Relaxed surfaces of Zr3B4Se (P-6m2)

Miller indices refer to the conventional cell with roughly a = 3.2 Å, c = 10.9 Å. A slab's termination, or an adsorbate's site, needn't be the most stable one. Unless it was free, the lattice is the bulk crystal's, which may come from another functional.

A (0001) slab (8 B, 2 Se and 6 Zr atoms), relaxed in r2SCAN:
16
Lattice="3.2609 0 0 0 5.6481 0 0 0 25.8301" pbc="T T F"
Se 1.63 4.647 7.562
Zr 0 5.643 9.446
Zr 1.63 2.855 9.497
B 1.63 0.945 11.136
B 0 1.892 11.163
B 0 3.775 11.162
B 1.63 4.714 11.173
Zr 0 0.004 12.919
Zr 1.63 2.828 12.911
B 1.63 0.951 14.668
B 0 1.89 14.657
B 0 3.769 14.694
B 1.63 4.716 14.667
Zr 0 0.031 16.333
Zr 1.63 2.819 16.384
Se 0 1.823 18.268

A (0001) slab (4 B, 1 Se and 3 Zr atoms), relaxed in r2SCAN with the first 3 atoms held:
8
Lattice="3.2609 0 0 -1.6305 2.8241 0 0 0 23.853" pbc="T T F"
B 1.63 0.941 11.164
B 0 1.883 11.17
Zr 0 0 12.915
Se 0 1.883 7.534
Zr 0 0 9.452
B 1.63 0.941 14.67
B 0 1.883 14.678
Zr 0 0 16.328
